Relaxed structures from a DFT study of CF4 adsorbed on bare rutile SnO2(110)

They can include metastable forms and reference structures, such as a clean host or a free molecule. Learned potentials proposed many of the starting structures, and made any amorphous part.

A slab (CF4O96Sn48), relaxed in r2SCAN+rVV10 with the first 72 atoms held:
149
Lattice="11.7086 0 0 4.0184 10.9974 0 0 0 30" pbc="T T F"
O 7.163 0.916 5
O 9.784 2.749 5
O 12.405 4.582 5
O 3.318 6.415 5
O 5.939 8.248 5
O 8.56 10.081 5
Sn 5.852 0 6.164
Sn 8.473 1.833 6.164
Sn 11.095 3.666 6.164
Sn 13.716 5.498 6.164
Sn 4.628 7.331 6.164
Sn 7.25 9.164 6.164
O 9.682 0.104 6.285
O 4.644 1.728 6.286
O 12.303 1.937 6.285
O 7.265 3.561 6.286
O 3.216 3.77 6.285
O 9.886 5.394 6.286
O 5.837 5.603 6.285
O 12.507 7.226 6.286
O 8.458 7.436 6.285
O 3.42 9.059 6.286
O 11.079 9.269 6.285
O 6.041 10.892 6.286
Sn 11.706 0 6.57
Sn 2.619 1.833 6.57
Sn 5.24 3.666 6.57
Sn 7.861 5.498 6.57
Sn 10.482 7.331 6.57
Sn 13.104 9.164 6.57
O 7.163 0.916 7.616
O 9.784 2.749 7.616
O 12.405 4.582 7.616
O 3.318 6.415 7.616
O 5.939 8.248 7.616
O 8.56 10.08 7.616
O 11.706 0 8.556
O 2.619 1.833 8.556
O 5.24 3.666 8.556
O 7.861 5.499 8.556
O 10.482 7.332 8.556
O 13.103 9.165 8.556
Sn 7.163 0.916 9.634
Sn 9.784 2.749 9.634
Sn 12.405 4.582 9.634
Sn 3.317 6.415 9.634
Sn 5.939 8.248 9.634
Sn 8.56 10.081 9.634
O 9.226 0.756 9.745
O 5.099 1.077 9.744
O 11.848 2.589 9.745
O 7.72 2.91 9.744
O 2.76 4.421 9.745
O 10.341 4.743 9.744
O 5.381 6.254 9.745
O 12.962 6.576 9.744
O 8.002 8.087 9.745
O 3.875 8.409 9.744
O 10.623 9.92 9.745
O 6.496 10.242 9.744
Sn 1.308 0.916 9.898
Sn 3.929 2.749 9.898
Sn 6.551 4.582 9.898
Sn 9.172 6.415 9.898
Sn 11.793 8.248 9.898
Sn 14.414 10.081 9.898
O 11.706 0 11.166
O 2.619 1.833 11.166
O 5.24 3.666 11.166
O 7.861 5.498 11.166
O 10.482 7.331 11.166
O 13.104 9.164 11.166
O 7.163 0.919 11.719
O 9.784 2.752 11.72
O 12.401 4.582 11.719
O 3.315 6.417 11.718
O 5.937 8.25 11.718
O 8.559 10.083 11.718
Sn 5.852 0.001 12.985
Sn 8.474 1.834 12.989
Sn 11.092 3.667 12.994
Sn 13.714 5.498 12.985
Sn 4.627 7.332 12.986
Sn 7.248 9.166 12.986
O 9.642 0.16 13.139
O 4.683 1.673 13.142
O 12.264 1.994 13.141
O 7.303 3.506 13.144
O 3.177 3.827 13.138
O 9.923 5.34 13.147
O 5.795 5.66 13.137
O 12.545 7.172 13.143
O 8.417 7.494 13.137
O 3.458 9.004 13.142
O 11.039 9.327 13.136
O 6.08 10.837 13.142
Sn 11.705 0.001 13.249
Sn 2.618 1.834 13.249
Sn 7.859 5.5 13.249
Sn 10.481 7.334 13.249
Sn 5.239 3.667 13.25
Sn 13.103 9.165 13.25
O 7.161 0.915 14.328
O 9.783 2.743 14.333
O 12.412 4.582 14.327
O 3.318 6.415 14.329
O 5.939 8.248 14.329
O 8.56 10.081 14.329
O 2.622 1.832 15.267
O 5.236 3.671 15.27
O 7.845 5.513 15.266
O 10.475 7.351 15.266
O 13.1 9.167 15.269
O 4.016 10.994 15.266
Sn 7.161 0.918 16.311
Sn 9.782 2.753 16.324
Sn 12.402 4.586 16.313
Sn 3.316 6.416 16.312
Sn 5.937 8.249 16.312
Sn 8.559 10.082 16.311
O 10.374 4.698 16.527
O 9.184 0.812 16.599
O 5.135 1.023 16.599
O 11.81 2.647 16.584
O 7.755 2.855 16.595
O 2.719 4.48 16.603
O 5.341 6.313 16.61
O 13.001 6.523 16.597
O 7.961 8.145 16.607
O 3.912 8.356 16.598
O 10.582 9.978 16.609
O 6.533 10.188 16.599
Sn 1.306 0.92 16.708
Sn 3.927 2.752 16.719
Sn 6.55 4.583 16.72
Sn 9.172 6.415 16.706
Sn 11.791 8.249 16.72
Sn 14.411 10.084 16.716
O 11.701 0.01 17.881
O 2.609 1.84 17.884
O 5.239 3.666 17.887
O 7.876 5.486 17.882
O 10.487 7.317 17.882
O 13.103 9.165 17.886
F 10.028 2.95 18.945
F 11.751 4.285 19.108
C 11.078 3.308 19.727
F 11.852 2.278 19.906
F 10.608 3.759 20.861

A slab (CF4O96Sn48), relaxed in r2SCAN+rVV10 with the first 72 atoms held:
149
Lattice="11.7086 0 0 4.0184 10.9974 0 0 0 30" pbc="T T F"
O 7.163 0.916 5
O 9.784 2.749 5
O 12.405 4.582 5
O 3.318 6.415 5
O 5.939 8.248 5
O 8.56 10.081 5
Sn 5.852 0 6.164
Sn 8.473 1.833 6.164
Sn 11.095 3.666 6.164
Sn 13.716 5.498 6.164
Sn 4.628 7.331 6.164
Sn 7.25 9.164 6.164
O 9.682 0.104 6.285
O 4.644 1.728 6.286
O 12.303 1.937 6.285
O 7.265 3.561 6.286
O 3.216 3.77 6.285
O 9.886 5.394 6.286
O 5.837 5.603 6.285
O 12.507 7.226 6.286
O 8.458 7.436 6.285
O 3.42 9.059 6.286
O 11.079 9.269 6.285
O 6.041 10.892 6.286
Sn 11.706 0 6.57
Sn 2.619 1.833 6.57
Sn 5.24 3.666 6.57
Sn 7.861 5.498 6.57
Sn 10.482 7.331 6.57
Sn 13.104 9.164 6.57
O 7.163 0.916 7.616
O 9.784 2.749 7.616
O 12.405 4.582 7.616
O 3.318 6.415 7.616
O 5.939 8.248 7.616
O 8.56 10.08 7.616
O 11.706 0 8.556
O 2.619 1.833 8.556
O 5.24 3.666 8.556
O 7.861 5.499 8.556
O 10.482 7.332 8.556
O 13.103 9.165 8.556
Sn 7.163 0.916 9.634
Sn 9.784 2.749 9.634
Sn 12.405 4.582 9.634
Sn 3.317 6.415 9.634
Sn 5.939 8.248 9.634
Sn 8.56 10.081 9.634
O 9.226 0.756 9.745
O 5.099 1.077 9.744
O 11.848 2.589 9.745
O 7.72 2.91 9.744
O 2.76 4.421 9.745
O 10.341 4.743 9.744
O 5.381 6.254 9.745
O 12.962 6.576 9.744
O 8.002 8.087 9.745
O 3.875 8.409 9.744
O 10.623 9.92 9.745
O 6.496 10.242 9.744
Sn 1.308 0.916 9.898
Sn 3.929 2.749 9.898
Sn 6.551 4.582 9.898
Sn 9.172 6.415 9.898
Sn 11.793 8.248 9.898
Sn 14.414 10.081 9.898
O 11.706 0 11.166
O 2.619 1.833 11.166
O 5.24 3.666 11.166
O 7.861 5.498 11.166
O 10.482 7.331 11.166
O 13.104 9.164 11.166
O 7.165 0.917 11.719
O 9.783 2.747 11.72
O 12.404 4.58 11.719
O 3.318 6.414 11.718
O 5.939 8.247 11.718
O 8.561 10.08 11.718
Sn 5.853 0.001 12.985
Sn 8.474 1.833 12.994
Sn 11.093 3.665 12.988
Sn 13.715 5.498 12.985
Sn 4.628 7.331 12.985
Sn 7.25 9.164 12.985
O 9.643 0.159 13.146
O 4.682 1.672 13.139
O 12.264 1.993 13.143
O 7.303 3.505 13.142
O 3.176 3.826 13.141
O 9.925 5.339 13.14
O 5.797 5.659 13.141
O 12.546 7.169 13.137
O 8.419 7.493 13.141
O 3.459 9.003 13.138
O 11.04 9.325 13.142
O 6.082 10.836 13.137
Sn 5.24 3.665 13.249
Sn 7.862 5.498 13.248
Sn 13.104 9.162 13.249
Sn 4.018 10.996 13.249
Sn 2.619 1.832 13.251
Sn 10.483 7.331 13.25
O 7.155 0.917 14.328
O 9.785 2.756 14.332
O 12.406 4.584 14.328
O 3.317 6.416 14.328
O 5.938 8.249 14.329
O 8.559 10.081 14.329
O 2.621 1.83 15.269
O 5.235 3.668 15.267
O 7.86 5.504 15.266
O 10.484 7.33 15.269
O 13.11 9.146 15.266
O 4.032 10.984 15.266
Sn 7.165 0.914 16.314
Sn 9.784 2.747 16.322
Sn 12.405 4.581 16.312
Sn 3.318 6.415 16.311
Sn 5.939 8.248 16.312
Sn 8.56 10.081 16.312
O 9.193 0.802 16.527
O 5.139 1.019 16.603
O 11.811 2.644 16.597
O 7.757 2.853 16.58
O 2.723 4.476 16.6
O 10.382 4.687 16.599
O 5.343 6.309 16.6
O 13.003 6.519 16.608
O 7.964 8.142 16.599
O 3.915 8.352 16.606
O 10.584 9.974 16.598
O 6.535 10.184 16.609
Sn 1.308 0.917 16.72
Sn 3.931 2.747 16.718
Sn 6.552 4.58 16.707
Sn 9.174 6.413 16.716
Sn 11.793 8.248 16.72
Sn 14.413 10.082 16.706
O 11.691 0.012 17.882
O 2.619 1.833 17.887
O 5.249 3.659 17.883
O 7.865 5.489 17.881
O 10.482 7.331 17.886
O 13.098 9.18 17.882
F 9.493 2.504 18.966
F 7.743 1.198 19.074
C 8.422 2.158 19.719
F 7.66 3.199 19.893
F 8.855 1.684 20.858

A slab (CF4O96Sn48), relaxed in r2SCAN+rVV10 with the first 72 atoms held:
149
Lattice="11.7086 0 0 4.0184 10.9974 0 0 0 30" pbc="T T F"
O 7.163 0.916 5
O 9.784 2.749 5
O 12.405 4.582 5
O 3.318 6.415 5
O 5.939 8.248 5
O 8.56 10.081 5
Sn 5.852 0 6.164
Sn 8.473 1.833 6.164
Sn 11.095 3.666 6.164
Sn 13.716 5.498 6.164
Sn 4.628 7.331 6.164
Sn 7.25 9.164 6.164
O 9.682 0.104 6.285
O 4.644 1.728 6.286
O 12.303 1.937 6.285
O 7.265 3.561 6.286
O 3.216 3.77 6.285
O 9.886 5.394 6.286
O 5.837 5.603 6.285
O 12.507 7.226 6.286
O 8.458 7.436 6.285
O 3.42 9.059 6.286
O 11.079 9.269 6.285
O 6.041 10.892 6.286
Sn 11.706 0 6.57
Sn 2.619 1.833 6.57
Sn 5.24 3.666 6.57
Sn 7.861 5.498 6.57
Sn 10.482 7.331 6.57
Sn 13.104 9.164 6.57
O 7.163 0.916 7.616
O 9.784 2.749 7.616
O 12.405 4.582 7.616
O 3.318 6.415 7.616
O 5.939 8.248 7.616
O 8.56 10.08 7.616
O 11.706 0 8.556
O 2.619 1.833 8.556
O 5.24 3.666 8.556
O 7.861 5.499 8.556
O 10.482 7.332 8.556
O 13.103 9.165 8.556
Sn 7.163 0.916 9.634
Sn 9.784 2.749 9.634
Sn 12.405 4.582 9.634
Sn 3.317 6.415 9.634
Sn 5.939 8.248 9.634
Sn 8.56 10.081 9.634
O 9.226 0.756 9.745
O 5.099 1.077 9.744
O 11.848 2.589 9.745
O 7.72 2.91 9.744
O 2.76 4.421 9.745
O 10.341 4.743 9.744
O 5.381 6.254 9.745
O 12.962 6.576 9.744
O 8.002 8.087 9.745
O 3.875 8.409 9.744
O 10.623 9.92 9.745
O 6.496 10.242 9.744
Sn 1.308 0.916 9.898
Sn 3.929 2.749 9.898
Sn 6.551 4.582 9.898
Sn 9.172 6.415 9.898
Sn 11.793 8.248 9.898
Sn 14.414 10.081 9.898
O 11.706 0 11.166
O 2.619 1.833 11.166
O 5.24 3.666 11.166
O 7.861 5.498 11.166
O 10.482 7.331 11.166
O 13.104 9.164 11.166
O 7.162 0.914 11.719
O 9.784 2.747 11.718
O 12.405 4.581 11.718
O 3.318 6.414 11.718
O 5.94 8.248 11.718
O 8.562 10.081 11.719
Sn 5.853 -0.001 12.994
Sn 8.472 1.832 12.987
Sn 11.094 3.665 12.985
Sn 13.716 5.498 12.986
Sn 4.629 7.332 12.985
Sn 7.25 9.165 12.986
O 9.643 0.16 13.143
O 4.682 1.673 13.142
O 12.263 1.994 13.141
O 7.304 3.506 13.139
O 3.176 3.826 13.141
O 9.925 5.336 13.137
O 5.798 5.66 13.141
O 12.547 7.17 13.138
O 8.419 7.492 13.143
O 3.461 9.003 13.137
O 11.041 9.323 13.146
O 6.079 10.837 13.139
Sn 2.619 1.832 13.249
Sn 5.241 3.666 13.248
Sn 10.483 7.329 13.249
Sn 13.105 9.163 13.249
Sn 11.706 -0.001 13.251
Sn 7.862 5.498 13.25
O 7.164 0.924 14.33
O 9.785 2.751 14.329
O 12.404 4.583 14.329
O 3.317 6.416 14.329
O 5.937 8.248 14.329
O 8.552 10.082 14.329
O 2.614 1.835 15.266
O 5.239 3.671 15.266
O 7.864 5.496 15.269
O 10.489 7.312 15.266
O 13.119 9.152 15.266
O 4.018 10.994 15.269
Sn 7.164 0.913 16.319
Sn 9.784 2.748 16.312
Sn 12.405 4.582 16.312
Sn 3.318 6.415 16.312
Sn 5.939 8.248 16.312
Sn 8.562 10.079 16.317
O 10.591 9.966 16.526
O 9.19 0.811 16.598
O 5.137 1.021 16.579
O 11.81 2.643 16.6
O 7.761 2.853 16.601
O 2.722 4.476 16.6
O 10.382 4.686 16.609
O 5.343 6.309 16.599
O 13.002 6.519 16.606
O 7.963 8.141 16.598
O 3.915 8.351 16.609
O 6.536 10.184 16.602
Sn 1.31 0.914 16.718
Sn 3.931 2.747 16.707
Sn 6.553 4.58 16.717
Sn 9.172 6.415 16.72
Sn 11.793 8.249 16.705
Sn 14.414 10.081 16.72
O 11.707 0 17.887
O 2.628 1.826 17.882
O 5.244 3.656 17.881
O 7.861 5.498 17.886
O 10.477 7.348 17.881
O 13.09 9.176 17.881
F 6.827 0.614 18.992
F 9.069 10.337 19.039
C 5.735 0.281 19.714
F 4.987 1.333 19.883
F 10.146 10.778 20.856
